Relaxed structures from a DFT study of interstitial H in amorphous In-Ga-Zn oxide (In:Ga:Zn = 1:1:4)

They can include metastable forms and reference structures, such as a clean host or a free molecule. Learned potentials proposed many of the starting structures, and made any amorphous part.

A periodic cell (Ga12HIn12O84Zn48, charge -1), relaxed in HSE06:
157
Lattice="12.4919 0 0 0 12.4919 0 0 0 12.4919" pbc="T T T"
Ga 2.474 2.106 0.078
Zn 0.626 7.039 0.124
O 1.952 0.338 0.239
O 2.755 4.656 0.229
O 9.54 6.06 0.199
Zn 5.412 10.846 0.248
In 7.387 6.336 0.319
O 5.653 0.277 0.408
Zn 3.836 6.362 0.389
O 5.384 7.48 0.365
O 6.424 4.538 0.488
O 11.28 0.71 0.751
O 8.542 2.165 0.814
O 9.658 9.084 0.962
O 8.437 11.835 1.096
Zn 2.753 11.332 1.33
Zn 11.606 9.684 1.379
Zn 0.427 0.255 1.571
Ga 7.372 3.347 1.554
O 3.257 2.431 1.741
Zn 10.149 5.213 1.812
O 0.859 10.803 1.815
Zn 4.904 1.202 1.931
In 9.685 0.843 2.029
Ga 3.026 4.227 1.989
O 0.367 6.714 2.057
O 7.361 7.368 2.12
Zn 5.593 8.333 2.107
O 5.706 10.261 2.093
O 3.829 5.907 2.358
Ga 8.943 8.259 2.452
O 6.105 2.524 2.619
O 8.371 4.472 2.585
Zn 7.472 11.084 2.559
O 3.603 12.4 2.738
O 10.991 3.841 2.764
O 9.862 6.803 3.004
O 0.758 1.409 3.133
O 10.719 11.856 3.122
In 2.019 6.664 3.23
O 11.633 9.16 3.287
Zn 0.155 3.31 3.424
O 1.823 4.405 3.388
O 2.215 8.741 3.443
Zn 11.616 7.205 3.545
Ga 0.841 9.912 3.458
Zn 7.763 5.928 3.644
O 8.446 9.664 3.552
Zn 4.915 11.297 3.612
Zn 2.64 1.386 3.692
O 9.03 1.685 3.828
O 6.633 12.239 3.887
Zn 9.505 3.549 4.003
O 5.141 8.258 4.039
Zn 12.112 0.18 4.137
Zn 4.89 6.33 4.149
Zn 10.211 10.347 4.146
Ga 5.765 3.221 4.301
O 6.137 4.986 4.372
O 3.978 2.691 4.551
Zn 6.897 8.909 4.706
Ga 7.705 0.876 4.825
O 0.686 11.063 4.833
Zn 3.463 8.848 4.947
O 3.124 6.417 4.993
O 7.759 7.272 4.977
Zn 2.752 4.333 5.177
O 3.93 10.789 5.246
O 12.322 3.443 5.359
O 6.848 2.364 5.543
O 11.682 6.944 5.508
O 9.234 4.706 5.687
O 2.225 1.089 5.756
O 11.662 0.576 5.937
Zn 2.216 11.638 5.884
H 4.264 4.285 6.144
O 10.399 9.945 6.08
O 8.679 0.009 6.162
In 11.275 4.97 6.164
O 6.785 10.116 6.159
Zn 3.932 1.8 6.341
Zn 0.539 1.951 6.313
Ga 10.949 8.232 6.63
O 2.44 8.476 6.572
Ga 5.249 10.947 6.554
O 1.719 5.049 6.673
In 8.012 6.337 6.684
Zn 11.881 11.184 6.681
Zn 8.523 10.67 6.812
O 5.099 0.258 6.94
Ga 10.12 0.864 6.92
Zn 8.098 3.256 6.894
Ga 2.592 6.659 6.883
O 9.952 2.612 7.329
Zn 5.026 4.604 7.51
O 9.572 7.427 7.519
O 6.975 4.792 7.634
O 1.176 11.231 7.555
O 4.207 6.448 7.847
O 4.495 10.116 8.027
O 4.491 2.587 8.135
O 12.018 8.593 8.105
Zn 1.154 4.158 8.222
O 11.746 4.967 8.236
In 1.537 9.25 8.246
O 10.853 12.232 8.217
Ga 5.887 1.32 8.269
O 7.543 1.944 8.327
O 0.511 2.221 8.3
O 6.992 7.497 8.334
Zn 5.149 8.252 8.314
Zn 11.203 3.068 8.703
O 8.326 10.352 8.733
Zn 0.642 0.247 8.778
O 1.683 7.084 8.804
Zn 3.888 11.694 8.874
In 12.128 6.781 9.298
In 8.786 8.389 9.303
O 2.62 0.426 9.532
Zn 3.068 2.451 9.538
In 7.006 5.726 9.591
Zn 9.826 11.576 9.65
O 5.579 12.473 9.59
O 2.319 4.321 9.734
In 3.351 6.259 9.885
Zn 7.145 11.367 9.964
O 4.379 8.185 10.13
In 8.428 2.394 10.165
O 8.574 4.518 10.154
O 10.272 7.206 10.193
O 1.524 9.934 10.233
O 5.142 5.185 10.278
O 10.523 2.662 10.446
O 12.46 12.164 10.588
O 8.517 0.211 10.655
O 10.097 10.043 10.821
Zn 12.092 10.147 10.888
Zn 10.144 5.262 10.985
O 7.541 7.335 10.95
Zn 1.981 11.781 11.064
Zn 5.16 0.978 11.188
O 6.625 2.293 11.161
O 12.25 5.739 11.21
Zn 5.936 8.467 11.233
Zn 2.927 8.977 11.276
O 3.844 2.368 11.36
Zn 1.242 4.511 11.419
In 11.784 1.443 11.461
Zn 5.364 3.743 11.534
O 6.848 10.192 11.527
O 2.419 7.168 11.777
O 0.873 2.692 11.9
Zn 10.335 7.862 12.037
O 3.528 10.557 12.219
O 12.143 8.716 12.279
Zn 8.791 10.458 12.266
Zn 7.562 0.732 12.413

A periodic cell (Ga12HIn12O84Zn48, charge -1), relaxed in r2SCAN:
157
Lattice="12.4919 0 0 0 12.4919 0 0 0 12.4919" pbc="T T T"
Ga 2.494 2.043 0.118
Zn 0.593 7.017 0.093
O 2.89 4.647 0.195
Zn 5.388 10.845 0.232
O 1.911 0.303 0.289
O 9.633 5.967 0.317
O 5.629 0.282 0.382
In 7.448 6.33 0.367
Zn 3.836 6.385 0.4
O 5.371 7.49 0.375
O 6.417 4.559 0.461
O 11.247 0.818 0.755
O 8.511 2.166 0.832
O 9.641 9.075 0.932
O 8.423 11.809 1.034
Zn 11.616 9.654 1.404
Zn 2.755 11.327 1.377
Ga 7.347 3.372 1.545
Zn 0.353 0.22 1.564
O 3.252 2.403 1.81
O 0.857 10.796 1.843
In 9.641 0.78 2.029
Zn 4.987 1.174 1.983
Ga 3.063 4.225 1.973
O 0.269 6.719 2.017
Zn 10.169 5.273 2.061
Zn 5.541 8.321 2.12
O 5.679 10.258 2.088
O 7.336 7.391 2.154
O 3.798 5.936 2.387
Ga 8.903 8.333 2.459
Zn 7.436 11.109 2.513
O 6.026 2.655 2.623
O 8.349 4.495 2.621
O 3.618 12.411 2.747
O 0.664 1.467 3.091
O 9.807 6.906 3.093
O 10.763 11.822 3.088
In 1.926 6.641 3.222
O 1.752 4.404 3.258
O 11.637 9.175 3.322
Zn 0.132 3.291 3.523
O 11.004 4.28 3.548
O 2.196 8.713 3.485
O 8.417 9.745 3.542
Ga 0.85 9.926 3.506
Zn 2.6 1.405 3.608
Zn 11.601 7.223 3.587
Zn 4.932 11.303 3.637
Zn 7.739 6.001 3.703
O 6.595 12.395 3.717
O 9.049 1.651 3.825
O 5.082 8.24 4.046
Zn 12.146 0.151 4.135
Zn 9.222 3.518 4.142
Zn 4.75 6.331 4.187
Zn 10.197 10.359 4.16
Ga 5.781 3.34 4.338
O 6.112 5.115 4.486
Zn 6.826 8.939 4.689
O 4.027 2.911 4.754
Ga 7.644 0.888 4.851
O 0.769 11.102 4.871
O 2.943 6.274 5.033
O 7.793 7.378 5.011
Zn 3.465 8.938 4.965
Zn 2.484 4.193 5.174
O 4.011 10.817 5.271
O 7.041 2.548 5.439
O 0.444 3.673 5.55
O 11.732 6.914 5.516
O 2.238 1.136 5.551
O 9.114 4.799 5.732
O 11.692 0.646 5.908
In 11.219 4.854 5.933
Zn 2.271 11.687 6.022
O 8.717 0.035 6.119
O 10.417 9.941 6.085
O 6.831 10.204 6.065
Zn 3.98 1.632 6.299
Zn 0.633 1.907 6.357
O 5.646 0.429 6.58
Ga 10.949 8.194 6.623
O 2.569 8.474 6.615
Ga 5.332 11.073 6.586
In 7.906 6.417 6.733
Zn 11.832 11.221 6.693
Zn 8.544 10.687 6.777
Ga 10.123 0.951 6.871
Zn 8.133 3.393 6.932
Ga 2.787 6.627 6.922
O 10.119 2.757 7.13
O 2.789 4.671 7.058
H 3.371 12.341 7.264
O 9.582 7.418 7.543
O 1.049 11.199 7.607
O 6.86 4.817 7.657
Zn 4.828 4.553 7.845
O 4.403 6.574 7.859
O 11.928 4.933 8.048
O 4.529 2.546 8.081
Zn 1.285 4.14 8.13
O 12.014 8.539 8.123
O 4.749 10.21 8.117
Ga 6.029 1.369 8.153
In 1.521 9.214 8.232
O 10.82 12.339 8.209
O 7.697 2.014 8.297
O 0.581 2.184 8.327
Zn 5.219 8.345 8.347
O 7.057 7.564 8.431
Zn 11.284 3.101 8.643
O 1.719 6.965 8.678
O 8.326 10.402 8.69
Zn 0.647 0.222 8.838
Zn 3.805 11.791 8.78
In 12.118 6.689 9.238
In 8.878 8.443 9.336
O 5.576 0.068 9.457
Zn 3.054 2.411 9.552
In 7.035 5.744 9.619
Zn 9.794 11.612 9.613
O 2.562 0.442 9.704
O 2.338 4.288 9.779
In 3.359 6.26 9.898
Zn 7.073 11.363 9.871
O 5.127 5.063 10.123
In 8.46 2.414 10.211
O 8.605 4.535 10.211
O 10.296 7.144 10.237
O 4.377 8.177 10.164
O 1.503 9.871 10.239
O 10.586 2.712 10.392
O 8.488 0.216 10.639
O 12.417 12.105 10.626
O 10.054 9.999 10.732
Zn 12.059 10.098 10.862
O 7.569 7.334 11.025
Zn 5.171 0.966 11.119
Zn 10.209 5.195 11.056
Zn 1.971 11.706 11.127
O 6.62 2.306 11.157
O 12.281 5.681 11.188
Zn 5.951 8.468 11.247
Zn 2.927 8.961 11.296
In 11.825 1.453 11.434
O 3.852 2.344 11.393
Zn 1.305 4.49 11.441
Zn 5.319 3.742 11.542
O 6.82 10.219 11.48
O 2.388 7.149 11.767
O 0.887 2.705 12.004
Zn 10.345 7.779 12.088
Zn 8.768 10.43 12.201
O 3.493 10.542 12.248
O 12.122 8.71 12.284
Zn 7.537 0.731 12.383

A periodic cell (Ga12HIn12O84Zn48, charge -1), relaxed in HSE06:
157
Lattice="12.4919 0 0 0 12.4919 0 0 0 12.4919" pbc="T T T"
Ga 2.488 2.06 0.107
Zn 0.602 7.031 0.092
O 2.846 4.661 0.206
Zn 5.384 10.854 0.238
O 1.91 0.321 0.295
O 9.615 5.984 0.314
O 5.633 0.288 0.37
In 7.436 6.33 0.369
Zn 3.818 6.395 0.408
O 5.368 7.485 0.386
O 6.438 4.555 0.462
O 11.249 0.836 0.759
O 8.511 2.159 0.848
O 9.634 9.077 0.932
O 8.429 11.808 1.044
Zn 11.616 9.653 1.405
Zn 2.744 11.337 1.377
Zn 0.354 0.238 1.569
Ga 7.353 3.366 1.553
O 3.238 2.421 1.799
Zn 4.964 1.195 1.949
O 0.855 10.807 1.852
In 9.646 0.774 2.025
Ga 3.034 4.236 1.972
O 0.298 6.733 2.027
Zn 10.148 5.276 2.058
O 7.337 7.384 2.147
Zn 5.548 8.332 2.125
O 5.678 10.265 2.091
O 3.778 5.939 2.386
Ga 8.901 8.324 2.449
Zn 7.44 11.1 2.521
O 6.027 2.645 2.617
O 8.349 4.486 2.63
O 3.623 12.427 2.74
O 0.656 1.468 3.106
O 9.807 6.909 3.087
O 10.76 11.828 3.092
In 1.936 6.653 3.232
O 1.75 4.414 3.273
O 11.64 9.175 3.316
Zn 0.133 3.302 3.53
O 11.007 4.289 3.54
O 2.185 8.717 3.5
O 8.421 9.726 3.539
Ga 0.844 9.93 3.505
Zn 2.592 1.402 3.612
Zn 11.596 7.225 3.577
Zn 4.94 11.334 3.638
Zn 7.715 5.993 3.695
O 6.62 12.383 3.734
O 9.067 1.651 3.815
O 5.085 8.236 4.05
Zn 12.139 0.147 4.148
Zn 9.245 3.519 4.141
Zn 4.743 6.331 4.185
Zn 10.198 10.351 4.153
Ga 5.78 3.325 4.329
O 6.093 5.098 4.458
Zn 6.837 8.921 4.704
Ga 7.669 0.893 4.838
O 4.031 2.908 4.757
O 0.762 11.098 4.87
O 2.94 6.284 5.037
O 7.772 7.345 5.023
Zn 3.465 8.942 4.967
Zn 2.49 4.2 5.176
O 4.015 10.819 5.265
O 7.048 2.543 5.424
O 11.726 6.916 5.512
O 2.238 1.136 5.556
O 0.43 3.681 5.559
O 9.143 4.791 5.753
O 11.691 0.644 5.92
In 11.232 4.873 5.936
Zn 2.265 11.685 6.017
O 8.718 0.036 6.116
O 10.424 9.934 6.081
O 6.828 10.201 6.064
Zn 3.98 1.63 6.301
Zn 0.628 1.909 6.354
O 5.631 0.424 6.594
Ga 10.954 8.196 6.62
O 2.58 8.473 6.632
Ga 5.33 11.07 6.582
In 7.933 6.403 6.74
Zn 11.828 11.223 6.71
Zn 8.537 10.692 6.781
Ga 10.122 0.936 6.879
Zn 8.132 3.381 6.932
Ga 2.791 6.629 6.928
O 10.104 2.731 7.149
O 2.783 4.681 7.055
H 3.371 12.342 7.271
O 9.581 7.432 7.533
O 1.052 11.187 7.611
O 6.872 4.825 7.653
Zn 4.836 4.556 7.851
O 4.4 6.569 7.866
O 4.532 2.55 8.086
Zn 1.285 4.148 8.13
O 11.923 4.936 8.053
O 12.024 8.515 8.115
O 4.765 10.208 8.114
Ga 6.019 1.362 8.155
In 1.513 9.207 8.226
O 10.798 12.307 8.202
O 7.677 2.015 8.303
O 0.593 2.183 8.324
O 7.073 7.545 8.437
Zn 5.23 8.339 8.352
Zn 11.289 3.087 8.637
O 1.72 6.961 8.681
O 8.318 10.383 8.695
Zn 0.687 0.218 8.847
Zn 3.819 11.791 8.78
In 12.124 6.684 9.237
In 8.876 8.436 9.32
O 5.579 0.07 9.463
Zn 3.062 2.421 9.558
In 7.043 5.734 9.614
Zn 9.775 11.602 9.615
O 2.579 0.44 9.719
O 2.343 4.303 9.776
In 3.362 6.266 9.891
Zn 7.064 11.35 9.88
O 5.136 5.078 10.125
In 8.461 2.403 10.195
O 8.611 4.524 10.188
O 10.296 7.158 10.219
O 4.384 8.168 10.163
O 1.506 9.869 10.221
O 10.574 2.647 10.368
O 8.473 0.206 10.638
O 12.426 12.113 10.629
O 10.052 9.995 10.734
Zn 12.063 10.102 10.855
O 7.565 7.306 11.028
Zn 5.18 0.987 11.117
Zn 10.177 5.238 11.053
Zn 1.976 11.712 11.138
O 6.639 2.312 11.154
O 12.275 5.699 11.18
Zn 5.956 8.446 11.255
Zn 2.932 8.969 11.277
In 11.821 1.445 11.437
O 3.858 2.361 11.398
Zn 1.29 4.491 11.426
Zn 5.347 3.748 11.53
O 6.809 10.207 11.486
O 2.395 7.155 11.756
O 0.883 2.698 11.974
Zn 10.338 7.804 12.071
Zn 8.757 10.43 12.203
O 12.119 8.718 12.284
O 3.485 10.546 12.251
Zn 7.547 0.731 12.389

A periodic cell (Ga12HIn12O84Zn48, charge -1), relaxed in r2SCAN:
157
Lattice="12.4919 0 0 0 12.4919 0 0 0 12.4919" pbc="T T T"
Ga 2.438 2.04 0.145
In 11.27 3.127 0.124
O 3.307 4.652 0.086
Zn 0.591 7.054 0.087
O 1.869 0.298 0.186
Zn 5.417 10.819 0.292
O 5.649 0.267 0.422
O 6.431 4.59 0.439
O 9.548 6.213 0.357
In 7.403 6.402 0.419
Zn 3.929 6.489 0.41
O 5.449 7.594 0.407
O 11.227 1.174 0.815
O 8.493 2.174 0.805
O 9.642 9.149 1.018
O 8.405 11.816 1.085
Zn 2.714 11.35 1.323
Zn 0.294 0.32 1.399
Zn 11.568 9.743 1.393
Ga 7.346 3.402 1.521
O 3.312 2.407 1.779
O 0.792 10.879 1.8
Ga 3.175 4.243 1.899
In 9.625 0.786 2.036
Zn 4.971 1.186 1.975
Zn 10.219 5.259 1.971
O 0.291 6.725 2.007
O 7.335 7.405 2.244
Zn 5.566 8.354 2.194
O 5.711 10.275 2.162
O 3.852 5.976 2.373
Ga 8.938 8.305 2.508
O 6.069 2.629 2.629
O 8.392 4.491 2.595
Zn 7.468 11.088 2.592
O 3.588 12.412 2.736
O 10.741 11.807 3.05
O 0.729 1.468 3.074
O 9.823 6.851 3.118
O 1.816 4.413 3.153
In 1.967 6.654 3.174
O 11.636 9.152 3.296
O 2.217 8.748 3.409
Ga 0.837 9.925 3.421
Zn 0.192 3.308 3.465
Zn 2.633 1.416 3.646
O 11.068 4.314 3.585
Zn 11.621 7.201 3.579
O 8.433 9.712 3.618
Zn 4.898 11.324 3.643
Zn 7.776 5.971 3.716
O 9.045 1.689 3.832
O 6.595 12.351 3.812
Zn 12.139 0.177 4.051
Zn 9.297 3.553 4.111
O 5.097 8.235 4.113
Zn 4.793 6.316 4.205
Zn 10.228 10.344 4.165
Ga 5.779 3.292 4.34
O 6.129 5.06 4.483
O 3.987 2.881 4.694
Ga 7.685 0.895 4.838
Zn 6.864 8.909 4.76
O 0.691 11.084 4.801
Zn 3.44 8.904 4.938
O 2.957 6.261 4.996
Zn 2.482 4.223 5.123
O 7.781 7.316 5.057
O 3.944 10.813 5.281
O 6.912 2.432 5.535
O 0.498 3.648 5.513
O 11.763 6.912 5.523
O 2.296 1.045 5.656
O 9.15 4.715 5.766
O 11.698 0.655 5.854
In 11.27 4.855 5.908
Zn 2.222 11.613 5.895
O 8.719 0.01 6.109
O 10.436 9.924 6.085
O 6.792 10.168 6.163
Zn 3.949 1.778 6.341
Zn 0.656 1.885 6.344
O 2.507 8.428 6.547
Ga 10.984 8.19 6.639
Ga 5.258 10.99 6.606
Zn 11.896 11.191 6.608
O 5.238 0.324 6.843
In 7.96 6.351 6.77
Zn 8.552 10.684 6.814
Ga 10.146 0.896 6.866
Ga 2.791 6.603 6.9
Zn 8.118 3.297 6.967
O 2.795 4.656 7.026
O 10.063 2.664 7.268
O 9.617 7.403 7.55
O 1.153 11.199 7.521
O 6.919 4.76 7.711
O 4.414 6.568 7.825
Zn 4.867 4.562 7.936
O 4.493 2.569 8.126
Zn 1.302 4.144 8.118
O 11.931 4.885 8.053
O 12.05 8.541 8.142
O 4.532 10.135 8.084
In 1.575 9.209 8.212
O 10.86 12.25 8.156
Ga 5.916 1.316 8.273
O 7.603 1.913 8.33
O 0.607 2.163 8.309
O 7.081 7.514 8.435
Zn 5.258 8.295 8.358
Zn 11.326 3.054 8.687
O 1.753 6.948 8.662
O 8.378 10.406 8.712
Zn 0.453 0.18 8.804
Zn 3.828 11.596 9.041
In 12.144 6.668 9.237
In 8.882 8.424 9.337
O 2.531 0.358 9.521
Zn 2.961 2.345 9.504
O 5.568 12.467 9.582
In 7.124 5.657 9.676
Zn 9.983 11.592 9.741
O 2.359 4.274 9.764
In 3.388 6.275 9.892
Zn 7.179 11.377 9.912
O 5.154 5.056 10.08
In 8.404 2.347 10.223
O 8.764 4.43 10.205
O 10.316 7.104 10.234
O 4.412 8.175 10.167
O 1.614 9.88 10.204
O 10.674 2.311 10.42
H 11.023 1.403 10.533
O 12.214 11.925 10.505
O 8.532 0.195 10.68
O 9.975 9.868 10.795
Zn 12.088 10.025 10.843
O 7.568 7.294 11.007
Zn 1.683 11.806 11.009
Zn 5.141 0.975 11.194
O 6.538 2.357 11.156
Zn 10.203 5.308 11.216
O 12.416 5.741 11.173
Zn 5.994 8.486 11.218
O 3.731 2.257 11.338
Zn 2.965 8.984 11.322
Zn 1.494 4.581 11.476
O 6.838 10.224 11.511
Zn 5.14 3.791 11.604
O 2.433 7.149 11.796
Zn 10.303 7.933 12.045
O 12.128 8.743 12.295
Zn 8.728 10.425 12.253
O 3.565 10.482 12.338
Zn 7.525 0.715 12.411
O 0.92 3.022 12.42

A periodic cell (Ga12HIn12O84Zn48, charge -1), relaxed in HSE06:
157
Lattice="12.4919 0 0 0 12.4919 0 0 0 12.4919" pbc="T T T"
Ga 2.439 2.047 0.139
In 11.278 3.127 0.131
O 3.302 4.652 0.09
Zn 0.601 7.061 0.082
O 1.868 0.307 0.187
Zn 5.416 10.827 0.299
O 5.656 0.271 0.415
O 9.523 6.227 0.352
In 7.39 6.4 0.413
Zn 3.925 6.492 0.412
O 5.45 7.591 0.413
O 6.44 4.589 0.452
O 11.224 1.185 0.828
O 8.488 2.166 0.828
O 9.638 9.145 1.014
O 8.416 11.815 1.095
Zn 2.705 11.354 1.318
Zn 0.297 0.335 1.403
Zn 11.572 9.726 1.386
Ga 7.348 3.398 1.531
O 3.306 2.418 1.77
O 0.788 10.882 1.802
Ga 3.161 4.25 1.894
In 9.629 0.786 2.039
Zn 4.959 1.199 1.952
Zn 10.194 5.252 1.966
O 0.323 6.741 2.016
O 7.337 7.394 2.235
Zn 5.576 8.362 2.196
O 5.718 10.28 2.165
O 3.836 5.98 2.37
Ga 8.936 8.292 2.492
O 6.069 2.621 2.628
O 8.393 4.478 2.609
Zn 7.476 11.083 2.601
O 3.594 12.42 2.731
O 0.722 1.471 3.086
O 9.825 6.851 3.108
O 10.732 11.819 3.066
O 1.821 4.422 3.159
In 1.98 6.663 3.18
O 11.639 9.154 3.286
O 2.206 8.75 3.426
Ga 0.832 9.929 3.418
Zn 0.2 3.321 3.474
Zn 2.627 1.409 3.645
O 11.075 4.321 3.598
Zn 11.617 7.204 3.564
O 8.439 9.689 3.609
Zn 4.908 11.343 3.641
Zn 7.755 5.964 3.707
O 9.056 1.685 3.832
O 6.617 12.338 3.833
Zn 12.132 0.177 4.063
Zn 9.314 3.55 4.119
O 5.099 8.233 4.114
Zn 4.786 6.318 4.204
Zn 10.228 10.333 4.155
Ga 5.778 3.281 4.334
O 6.11 5.047 4.457
O 3.99 2.877 4.698
Ga 7.701 0.896 4.838
Zn 6.877 8.892 4.768
O 0.689 11.082 4.797
Zn 3.44 8.907 4.94
O 2.952 6.272 4.999
Zn 2.488 4.231 5.124
O 7.759 7.284 5.069
O 3.949 10.814 5.279
O 6.919 2.43 5.524
O 0.497 3.658 5.523
O 11.759 6.921 5.516
O 2.295 1.042 5.658
O 9.18 4.712 5.788
O 11.699 0.654 5.867
In 11.286 4.878 5.894
Zn 2.217 11.611 5.891
O 8.72 0.014 6.12
O 10.448 9.919 6.08
O 6.795 10.165 6.157
Zn 3.952 1.768 6.335
Zn 0.656 1.89 6.342
Ga 10.989 8.192 6.639
O 2.524 8.428 6.567
Ga 5.262 10.984 6.6
Zn 11.898 11.191 6.607
In 7.987 6.344 6.777
Zn 8.547 10.688 6.821
O 5.229 0.314 6.855
Ga 10.149 0.885 6.877
Ga 2.797 6.604 6.907
Zn 8.113 3.294 6.973
O 2.794 4.666 7.023
O 10.042 2.639 7.29
O 9.611 7.427 7.541
O 1.154 11.181 7.519
O 6.925 4.774 7.706
O 4.412 6.564 7.833
Zn 4.869 4.562 7.942
O 11.929 4.894 8.046
O 4.49 2.565 8.123
Zn 1.302 4.157 8.115
O 12.058 8.515 8.141
O 4.553 10.139 8.082
In 1.564 9.197 8.208
O 10.861 12.236 8.159
Ga 5.906 1.312 8.272
O 7.579 1.924 8.342
O 0.608 2.166 8.307
O 7.094 7.507 8.438
Zn 5.262 8.289 8.359
Zn 11.326 3.054 8.672
O 1.753 6.941 8.662
O 8.374 10.395 8.717
Zn 0.453 0.172 8.802
Zn 3.845 11.6 9.039
In 12.147 6.657 9.242
In 8.884 8.421 9.328
O 2.532 0.349 9.521
Zn 2.963 2.343 9.505
O 5.572 12.476 9.586
In 7.115 5.664 9.666
Zn 9.978 11.591 9.748
O 2.365 4.281 9.756
In 3.388 6.282 9.886
Zn 7.181 11.376 9.922
O 5.154 5.069 10.082
In 8.39 2.354 10.216
O 8.73 4.432 10.201
O 10.312 7.101 10.216
O 4.419 8.168 10.165
O 1.616 9.87 10.188
O 10.651 2.327 10.409
H 10.996 1.426 10.527
O 12.218 11.913 10.504
O 8.53 0.204 10.676
O 9.969 9.86 10.79
Zn 12.091 10.011 10.826
O 7.559 7.278 11.006
Zn 1.676 11.815 11.007
Zn 5.154 0.992 11.196
O 6.548 2.365 11.17
Zn 10.16 5.315 11.217
O 12.427 5.756 11.165
Zn 5.997 8.476 11.225
O 3.731 2.259 11.336
Zn 2.971 8.988 11.307
Zn 1.491 4.578 11.463
O 6.833 10.221 11.515
Zn 5.149 3.801 11.603
O 2.445 7.148 11.786
Zn 10.294 7.937 12.028
O 12.122 8.738 12.287
Zn 8.72 10.419 12.259
O 3.565 10.475 12.345
Zn 7.539 0.714 12.42
O 0.922 3.02 12.41
